Relaxed structures: F-43m GaN(111)A on P63mc AlN(0001)B

4 cells of GaN(111)A on 4 of AlN(0001)B, with [1-10] along [11-20]; the film is strained by −2.5% and −2.5% in the plane and +1.1% along its normal. The learned potential PET-MAD placed the film on the substrate, for up to three pairs of terminations. DFT then relaxed up to 6 Å on each side of the interface, with the rest of the substrate held and the rest of the film rigid, and the same atoms of each slab alone.

The interface (36 Al, 36 Ga and 72 N atoms), relaxed in r2SCAN+rVV10:
144
Lattice="6.2031 0 0 3.1016 5.3721 0 0 0 60.48" pbc="T T F"
N 3.1 5.369 7.593
Al 1.361 0.788 8.677
Al 4.839 0.787 8.676
Al 3.099 3.798 8.677
N 3.099 1.789 9.04
Al 6.2 3.582 9.303
N 6.2 1.818 9.509
N 4.672 4.463 9.512
N 7.728 4.463 9.511
Al 3.1 1.791 11.152
Al 6.202 1.767 11.376
Al 4.63 4.489 11.378
Al 7.775 4.49 11.377
N 1.576 0.911 11.901
N 4.624 0.911 11.901
N 3.1 3.551 11.902
N 6.202 3.581 11.919
Al 1.551 0.895 13.804
Al 4.652 0.895 13.804
Al 3.102 3.581 13.804
Al 6.203 3.581 13.804
N 3.102 1.791 14.393
N 6.203 1.791 14.393
N 4.652 4.477 14.393
N 7.754 4.477 14.393
Al 3.102 1.791 16.29
Al 6.203 1.791 16.29
Al 4.652 4.477 16.29
Al 7.754 4.477 16.29
N 1.551 0.895 16.879
N 4.652 0.895 16.879
N 3.102 3.581 16.879
N 6.203 3.581 16.879
Al 1.551 0.895 18.776
Al 4.652 0.895 18.776
Al 3.102 3.581 18.776
Al 6.203 3.581 18.776
N 3.102 1.791 19.365
N 6.203 1.791 19.365
N 4.652 4.477 19.365
N 7.754 4.477 19.365
Al 3.102 1.791 21.262
Al 6.203 1.791 21.262
Al 4.652 4.477 21.262
Al 7.754 4.477 21.262
N 1.551 0.895 21.851
N 4.652 0.895 21.851
N 3.102 3.581 21.851
N 6.203 3.581 21.851
Al 1.551 0.895 23.748
Al 4.652 0.895 23.748
Al 3.102 3.581 23.748
Al 6.203 3.581 23.748
N 3.102 1.791 24.35
N 6.203 1.791 24.349
N 4.652 4.477 24.349
N 7.754 4.477 24.35
Al 3.101 1.791 26.239
Al 6.203 1.791 26.239
Al 4.652 4.477 26.239
Al 7.754 4.477 26.239
N 1.55 0.896 26.841
N 4.652 0.896 26.841
N 3.102 3.582 26.841
N 6.203 3.582 26.841
Al 1.551 0.896 28.731
Al 4.652 0.896 28.731
Al 3.101 3.582 28.731
Al 6.203 3.582 28.731
N 3.101 1.792 29.328
N 6.203 1.791 29.328
N 4.652 4.478 29.328
N 7.754 4.478 29.328
Ga 3.101 1.792 31.292
Ga 6.203 1.792 31.292
Ga 4.652 4.478 31.292
Ga 7.753 4.478 31.292
N 3.101 0.001 31.963
N 6.203 0.001 31.963
N 4.652 2.687 31.963
N 7.753 2.687 31.963
Ga 3.101 0.002 33.913
Ga 6.203 0.002 33.913
Ga 4.652 2.688 33.913
Ga 7.753 2.688 33.913
N 1.55 0.897 34.579
N 4.652 0.897 34.579
N 3.101 3.583 34.579
N 6.203 3.583 34.579
Ga 1.55 0.897 36.528
Ga 4.652 0.897 36.528
Ga 3.101 3.583 36.528
Ga 6.203 3.583 36.528
N 3.101 1.793 37.213
N 6.203 1.793 37.213
N 4.652 4.479 37.213
N 7.753 4.479 37.213
Ga 3.101 1.793 39.153
Ga 6.203 1.793 39.153
Ga 4.652 4.479 39.153
Ga 7.753 4.479 39.153
N 3.101 0.002 39.838
N 6.203 0.002 39.838
N 4.652 2.688 39.838
N 7.753 2.688 39.838
Ga 3.101 0.002 41.778
Ga 6.203 0.002 41.778
Ga 4.652 2.688 41.778
Ga 7.753 2.688 41.778
N 1.55 0.897 42.463
N 4.652 0.897 42.463
N 3.101 3.583 42.463
N 6.203 3.583 42.463
Ga 1.55 0.897 44.403
Ga 4.652 0.897 44.403
Ga 3.101 3.583 44.403
Ga 6.203 3.583 44.403
N 3.101 1.793 45.088
N 6.203 1.793 45.088
N 4.652 4.479 45.088
N 7.753 4.479 45.088
Ga 3.101 1.793 47.028
Ga 6.203 1.793 47.028
Ga 4.652 4.479 47.028
Ga 7.753 4.479 47.028
N 3.101 0.002 47.713
N 6.203 0.002 47.713
N 4.652 2.688 47.713
N 7.753 2.688 47.713
Ga 1.553 2.688 49.636
Ga 3.119 0.012 49.656
Ga 6.189 0.011 49.656
Ga 4.654 2.669 49.655
N 1.552 0.88 50.33
N 4.654 0.897 50.313
N 3.119 3.592 50.329
N 6.189 3.593 50.329
Ga 4.657 0.897 52.327
Ga 1.554 1.118 52.262
Ga 2.92 3.475 52.263
Ga 6.396 3.478 52.261
N 3.132 1.778 52.923
N 6.179 1.78 52.921
N 7.76 4.51 52.922

The strained slab of F-43m GaN(111)A alone (36 Ga and 36 N atoms), relaxed in r2SCAN+rVV10:
72
Lattice="6.2031 0 0 3.1016 5.3721 0 0 0 36" pbc="T T F"
N 3.1 3.587 6.51
Ga 3.099 1.979 7.647
Ga 4.492 4.391 7.648
Ga 7.91 4.391 7.647
N 3.1 0.006 8.092
Ga 6.201 1.796 8.269
N 6.201 0.008 8.601
N 4.652 2.69 8.601
N 7.75 2.691 8.601
Ga 3.099 0.007 10.277
Ga 4.641 2.697 10.511
Ga 7.759 2.697 10.511
Ga 9.302 5.369 10.511
N 1.58 0.884 11.122
N 4.618 0.884 11.122
N 6.2 3.625 11.122
N 3.099 3.588 11.166
Ga 1.547 0.904 13.074
Ga 4.649 0.904 13.074
Ga 3.098 3.59 13.074
Ga 6.199 3.59 13.074
N 3.098 1.799 13.759
N 6.199 1.799 13.759
N 4.649 4.485 13.759
N 7.75 4.485 13.759
Ga 3.098 1.799 15.699
Ga 6.199 1.799 15.699
Ga 4.649 4.485 15.699
Ga 7.75 4.485 15.699
N 3.098 0.008 16.384
N 6.199 0.008 16.384
N 4.649 2.694 16.384
N 7.75 2.694 16.384
Ga 3.098 0.008 18.324
Ga 6.199 0.008 18.324
Ga 4.649 2.694 18.324
Ga 7.75 2.694 18.324
N 1.547 0.904 19.009
N 4.649 0.904 19.009
N 3.098 3.59 19.009
N 6.199 3.59 19.009
Ga 1.547 0.904 20.949
Ga 4.649 0.904 20.949
Ga 3.098 3.59 20.949
Ga 6.199 3.59 20.949
N 3.098 1.799 21.634
N 6.199 1.799 21.634
N 4.649 4.485 21.634
N 7.75 4.485 21.634
Ga 3.098 1.799 23.574
Ga 6.199 1.799 23.574
Ga 4.649 4.485 23.574
Ga 7.75 4.485 23.574
N 3.098 0.008 24.259
N 6.199 0.008 24.259
N 4.649 2.694 24.259
N 7.75 2.694 24.259
Ga 3.116 0.018 26.201
Ga 6.186 0.017 26.202
Ga 4.651 2.676 26.201
Ga 7.753 2.694 26.182
N 1.549 0.887 26.875
N 4.651 0.904 26.859
N 3.115 3.598 26.875
N 6.185 3.599 26.875
Ga 1.551 1.124 28.808
Ga 2.917 3.482 28.809
Ga 6.392 3.484 28.806
Ga 4.654 0.904 28.873
N 3.128 1.784 29.469
N 6.176 1.787 29.467
N 7.757 4.517 29.468

The interface (36 Al, 36 Ga and 72 N atoms), relaxed in r2SCAN+rVV10:
144
Lattice="6.2031 0 0 3.1016 5.3721 0 0 0 60.48" pbc="T T F"
Al 1.517 0.88 7.441
Al 4.677 0.877 7.439
Al 3.097 3.615 7.439
N 6.198 1.747 7.694
N 3.099 1.79 7.661
N 4.606 4.501 7.696
N 7.786 4.497 7.694
Al 7.715 4.454 9.55
Al 6.202 1.835 9.55
Al 4.692 4.454 9.55
Al 3.101 1.791 9.672
N 1.55 0.896 10.163
N 4.652 0.895 10.163
N 3.101 3.581 10.163
N 6.204 3.58 10.21
Al 1.551 0.895 12.074
Al 4.652 0.895 12.074
Al 3.102 3.581 12.074
Al 6.203 3.581 12.074
N 3.102 1.791 12.662
N 6.203 1.791 12.662
N 4.652 4.477 12.662
N 7.754 4.477 12.662
Al 3.102 1.791 14.56
Al 6.203 1.791 14.56
Al 4.652 4.477 14.56
Al 7.754 4.477 14.56
N 1.551 0.895 15.148
N 4.652 0.895 15.148
N 3.102 3.581 15.148
N 6.203 3.581 15.148
Al 1.551 0.895 17.046
Al 4.652 0.895 17.046
Al 3.102 3.581 17.046
Al 6.203 3.581 17.046
N 3.102 1.791 17.634
N 6.203 1.791 17.634
N 4.652 4.477 17.634
N 7.754 4.477 17.634
Al 3.102 1.791 19.531
Al 6.203 1.791 19.531
Al 4.652 4.477 19.531
Al 7.754 4.477 19.531
N 1.551 0.895 20.12
N 4.652 0.895 20.12
N 3.102 3.581 20.12
N 6.203 3.581 20.12
Al 1.551 0.895 22.017
Al 4.652 0.895 22.017
Al 3.102 3.581 22.017
Al 6.203 3.581 22.017
N 3.102 1.791 22.606
N 6.203 1.791 22.606
N 4.652 4.477 22.606
N 7.754 4.477 22.606
Al 3.102 1.791 24.494
Al 6.203 1.79 24.498
Al 4.652 4.477 24.498
Al 7.755 4.477 24.498
N 1.553 0.897 25.1
N 4.65 0.897 25.1
N 3.102 3.579 25.1
N 6.203 3.582 25.094
Al 1.556 0.898 26.991
Al 4.648 0.898 26.991
Al 3.102 3.577 26.991
Al 6.204 3.582 26.982
N 3.102 1.791 27.621
N 6.204 1.792 27.569
N 4.653 4.477 27.569
N 7.754 4.477 27.569
Al 3.102 1.791 29.521
Ga 6.204 1.79 29.524
Ga 4.652 4.478 29.524
Ga 7.756 4.478 29.524
N 1.585 0.916 30.167
N 4.619 0.916 30.167
N 3.102 3.543 30.167
N 6.204 3.582 30.192
Ga 1.555 0.898 32.124
Ga 4.65 0.898 32.124
Ga 3.102 3.579 32.124
Ga 6.204 3.582 32.138
N 0.001 0.001 32.785
N 3.102 0.002 32.797
N 1.552 2.686 32.797
N 4.652 2.686 32.797
Ga 0.001 0.001 34.744
Ga 3.102 0.001 34.744
Ga 1.552 2.687 34.744
Ga 4.653 2.687 34.744
N 3.102 1.792 35.429
N 6.204 1.792 35.429
N 4.653 4.478 35.429
N 7.755 4.478 35.429
Ga 3.102 1.791 37.369
Ga 6.204 1.791 37.369
Ga 4.653 4.478 37.369
Ga 7.755 4.478 37.369
N 1.552 0.896 38.054
N 4.653 0.896 38.054
N 3.102 3.582 38.054
N 6.204 3.582 38.054
Ga 1.552 0.896 39.993
Ga 4.653 0.896 39.993
Ga 3.102 3.582 39.993
Ga 6.204 3.582 39.993
N 0.001 0.001 40.679
N 3.102 0.001 40.679
N 1.552 2.687 40.679
N 4.653 2.687 40.679
Ga 0.001 0.001 42.618
Ga 3.102 0.001 42.618
Ga 1.552 2.687 42.618
Ga 4.653 2.687 42.618
N 3.102 1.792 43.304
N 6.204 1.792 43.304
N 4.653 4.478 43.304
N 7.755 4.478 43.304
Ga 3.102 1.791 45.243
Ga 6.204 1.791 45.243
Ga 4.653 4.478 45.243
Ga 7.755 4.478 45.243
N 1.552 0.896 45.928
N 4.653 0.896 45.928
N 3.102 3.582 45.928
N 6.204 3.582 45.928
Ga 1.559 0.892 47.887
Ga 4.651 0.893 47.888
Ga 3.105 3.582 47.888
Ga 6.206 3.588 47.887
N 3.104 0.001 48.53
N 6.206 0.006 48.526
N 4.661 2.684 48.525
N 7.751 2.683 48.522
Ga 1.577 2.699 50.515
Ga 4.633 2.698 50.524
Ga 3.104 5.344 50.523
Ga 6.205 5.371 50.589
N 3.102 1.793 51.058
N 6.207 1.79 51.142
N 4.653 4.475 51.061
N 7.757 4.473 51.059
Ga 6.255 1.804 53.068

The strained slab of F-43m GaN(111)A alone (36 Ga and 36 N atoms), relaxed in r2SCAN+rVV10:
72
Lattice="6.2031 0 0 3.1016 5.3721 0 0 0 38.4" pbc="T T F"
Ga 6.207 1.733 7.586
Ga 4.603 4.511 7.586
Ga 7.81 4.51 7.585
N 1.619 0.936 7.891
N 4.592 0.936 7.891
N 3.105 3.512 7.891
N 6.207 3.585 7.902
Ga 1.569 0.908 9.842
Ga 4.642 0.907 9.842
Ga 3.105 3.569 9.842
Ga 6.207 3.585 9.949
N 0.004 0.004 10.563
N 3.105 0.01 10.554
N 1.559 2.687 10.554
N 4.651 2.687 10.554
Ga 0.004 0.005 12.497
Ga 3.105 0.005 12.497
Ga 1.555 2.691 12.497
Ga 4.656 2.691 12.497
N 3.105 1.796 13.182
N 6.207 1.796 13.182
N 4.656 4.482 13.182
N 7.758 4.482 13.182
Ga 3.105 1.796 15.122
Ga 6.207 1.796 15.122
Ga 4.656 4.482 15.122
Ga 7.758 4.482 15.122
N 1.554 0.9 15.807
N 4.656 0.9 15.807
N 3.105 3.587 15.807
N 6.207 3.587 15.807
Ga 1.555 0.9 17.747
Ga 4.656 0.9 17.747
Ga 3.105 3.587 17.747
Ga 6.207 3.587 17.747
N 0.004 0.005 18.432
N 3.105 0.005 18.432
N 1.554 2.691 18.432
N 4.656 2.691 18.432
Ga 0.004 0.005 20.372
Ga 3.105 0.005 20.372
Ga 1.555 2.691 20.372
Ga 4.656 2.691 20.372
N 3.105 1.796 21.057
N 6.207 1.796 21.057
N 4.656 4.482 21.057
N 7.758 4.482 21.057
Ga 3.105 1.796 22.997
Ga 6.207 1.796 22.997
Ga 4.656 4.482 22.997
Ga 7.758 4.482 22.997
N 1.554 0.9 23.682
N 4.656 0.9 23.682
N 3.105 3.587 23.682
N 6.207 3.587 23.682
Ga 1.562 0.897 25.64
Ga 4.654 0.897 25.641
Ga 3.108 3.586 25.641
Ga 6.208 3.592 25.641
N 0.006 0.011 26.279
N 3.106 0.005 26.283
N 4.664 2.688 26.279
N 7.754 2.687 26.275
Ga 3.106 0.003 28.342
Ga 1.58 2.704 28.268
Ga 4.636 2.702 28.277
Ga 3.107 5.349 28.276
N 3.105 1.797 28.811
N 4.656 4.479 28.814
N 7.76 4.477 28.813
N 6.21 1.794 28.895
Ga 6.258 1.808 30.821
